Relaxed surfaces of Ti3O (P-31c)

Miller indices refer to the conventional cell with roughly a = 5.2 Å, c = 9.6 Å. A slab's termination, or an adsorbate's site, needn't be the most stable one. Unless it was free, the lattice is the bulk crystal's, which may come from another functional.

A (11-22) slab (16 O and 48 Ti atoms), relaxed in HSE06+D4 with the first 32 atoms held:
64
Lattice="8.8901 0 0 0 10.7689 0 0 0 21.8078" pbc="T T F"
O 4.429 0.851 6.107
O 7.429 0.862 6.111
O 0.016 6.235 6.107
O 5.907 6.246 6.111
Ti 1.473 4.734 6.202
Ti 4.418 4.753 6.2
Ti 7.409 4.817 6.208
Ti 0.027 10.137 6.2
Ti 2.972 10.118 6.202
Ti 5.926 10.202 6.208
Ti 3.046 2.334 6.487
Ti 8.806 2.352 6.493
Ti 1.399 7.718 6.487
Ti 4.529 7.737 6.493
Ti 5.922 2.318 6.581
Ti 7.413 7.703 6.581
Ti 4.417 0.591 8.339
Ti 7.436 0.571 8.322
Ti 0.028 5.975 8.339
Ti 5.899 5.955 8.322
Ti 1.484 0.614 8.388
Ti 2.961 5.999 8.388
O 0.012 2.093 8.538
O 2.947 2.097 8.542
O 1.498 7.481 8.542
O 4.433 7.477 8.538
Ti 1.484 3.593 8.681
Ti 4.394 3.598 8.705
Ti 7.454 3.599 8.701
Ti 0.051 8.983 8.705
Ti 2.961 8.977 8.681
Ti 5.881 8.984 8.701
Ti 3.026 1.779 10.575
Ti 5.93 1.797 10.596
Ti 8.817 1.783 10.571
Ti 1.419 7.163 10.575
Ti 4.518 7.168 10.571
Ti 7.405 7.182 10.596
O 4.466 3.299 10.742
O 7.384 3.298 10.74
O 5.951 8.683 10.74
O 8.869 8.684 10.742
Ti 3.008 4.834 10.949
Ti 5.93 4.779 10.884
Ti 8.853 4.807 10.921
Ti 1.437 10.218 10.949
Ti 4.482 10.192 10.921
Ti 7.405 10.163 10.884
Ti 1.474 3.052 12.642
Ti 2.971 8.437 12.642
Ti 4.329 3.024 12.76
Ti 7.514 3.03 12.776
Ti 0.116 8.409 12.76
Ti 5.821 8.415 12.776
Ti 5.909 0.666 13.047
Ti 7.426 6.051 13.047
Ti 2.966 0.583 13.055
Ti 8.869 0.656 13.069
O 2.976 4.53 13.131
O 8.875 4.544 13.115
Ti 1.479 5.967 13.055
Ti 4.466 6.04 13.069
O 1.469 9.915 13.131
O 4.46 9.928 13.115

A (11-22) slab with CO added as an adsorbate (1 C, 17 O and 48 Ti atoms), relaxed in HSE06+D4 with the first 32 atoms held:
66
Lattice="8.8901 0 0 0 10.7689 0 0 0 21.8078" pbc="T T F"
O 4.429 0.851 6.107
O 7.429 0.862 6.111
O 0.016 6.235 6.107
O 5.907 6.246 6.111
Ti 1.473 4.734 6.202
Ti 4.418 4.753 6.2
Ti 7.409 4.817 6.208
Ti 0.027 10.137 6.2
Ti 2.972 10.118 6.202
Ti 5.926 10.202 6.208
Ti 3.046 2.334 6.487
Ti 8.806 2.352 6.493
Ti 1.399 7.718 6.487
Ti 4.529 7.737 6.493
Ti 5.922 2.318 6.581
Ti 7.413 7.703 6.581
Ti 4.417 0.591 8.339
Ti 7.436 0.571 8.322
Ti 0.028 5.975 8.339
Ti 5.899 5.955 8.322
Ti 1.484 0.614 8.388
Ti 2.961 5.999 8.388
O 0.012 2.093 8.538
O 2.947 2.097 8.542
O 1.498 7.481 8.542
O 4.433 7.477 8.538
Ti 1.484 3.593 8.681
Ti 4.394 3.598 8.705
Ti 7.454 3.599 8.701
Ti 0.051 8.983 8.705
Ti 2.961 8.977 8.681
Ti 5.881 8.984 8.701
Ti 3.03 1.784 10.572
Ti 5.941 1.802 10.585
Ti 8.832 1.762 10.564
Ti 1.387 7.167 10.595
Ti 4.518 7.167 10.574
Ti 7.405 7.176 10.608
O 4.484 3.298 10.74
O 7.409 3.289 10.74
O 5.923 8.687 10.734
O 8.867 8.681 10.764
Ti 0.014 4.773 10.908
Ti 5.96 4.775 10.893
Ti 3.059 4.852 10.948
Ti 7.4 10.132 10.913
Ti 1.421 10.197 10.939
Ti 4.486 10.213 10.907
Ti 1.505 3.044 12.636
Ti 2.906 8.452 12.596
Ti 4.352 3.011 12.751
Ti 7.559 3.016 12.766
Ti 5.872 8.489 12.77
Ti 8.75 8.385 12.893
Ti 2.961 0.591 13.041
Ti 5.905 0.675 13.034
Ti 1.607 5.946 13.042
Ti 0.013 0.663 13.069
O 0.073 4.511 13.104
O 3.067 4.542 13.102
Ti 4.626 6.05 13.103
Ti 7.578 5.994 13.075
O 1.482 9.907 13.087
O 4.455 9.942 13.059
O 6.127 6.968 14.146
C 7.275 7.794 14.082

A (0001) slab (4 O and 12 Ti atoms), relaxed in RPBE with the first 8 atoms held:
16
Lattice="5.1976 0 0 -2.5988 4.5013 0 0 0 24.2863" pbc="T T F"
Ti 1.72 0.027 10.871
Ti 4.315 1.476 10.871
Ti 1.762 2.998 10.871
O 0 0 12.143
O 2.599 1.5 12.143
Ti 3.478 0.027 13.415
Ti 0.883 1.476 13.415
Ti 3.436 2.998 13.415
O 0 3.001 7.648
Ti 0.84 1.549 8.646
Ti -1.677 3 8.646
Ti 0.838 4.454 8.646
Ti -0.839 1.455 15.652
Ti 1.758 3.048 15.652
Ti -0.92 4.5 15.652
O 0 0 16.644

A (0001) slab with CO added as an adsorbate (1 C, 5 O and 12 Ti atoms), relaxed in RPBE with the first 12 atoms held:
18
Lattice="5.1976 0 0 -2.5988 4.5013 0 0 0 24.2863" pbc="T T F"
O 0 3.001 6.398
Ti 0.84 1.549 7.396
Ti -1.677 3 7.396
Ti 0.838 4.454 7.396
Ti 1.72 0.027 9.621
Ti 4.315 1.476 9.621
Ti 1.762 2.998 9.621
O 0 0 10.893
O 2.599 1.5 10.893
Ti 3.478 0.027 12.165
Ti 0.883 1.476 12.165
Ti 3.436 2.998 12.165
Ti -0.782 1.433 14.536
Ti 1.73 3.036 14.513
Ti -0.919 4.408 14.477
O -2.527 4.432 15.423
C -0.092 2.841 15.677
O 0.274 3.99 16.134

A (0001) slab with CO added as an adsorbate (1 C, 5 O and 12 Ti atoms), relaxed in RPBE with the first 12 atoms held:
18
Lattice="5.1976 0 0 -2.5988 4.5013 0 0 0 24.2863" pbc="T T F"
O 0 0 6.393
Ti -0.839 1.455 7.384
Ti 1.758 3.048 7.384
Ti -0.92 4.5 7.384
Ti 3.478 0.027 9.621
Ti 0.883 1.476 9.621
Ti 3.436 2.998 9.621
O 0 0 10.893
O 2.599 1.5 10.893
Ti 1.72 0.027 12.165
Ti 4.315 1.476 12.165
Ti 1.762 2.998 12.165
Ti 3.45 0.026 14.478
Ti 0.942 1.611 14.471
Ti -1.613 2.995 14.568
O 0.135 3.016 15.408
C 2.715 1.675 15.699
O 1.866 0.81 16.143
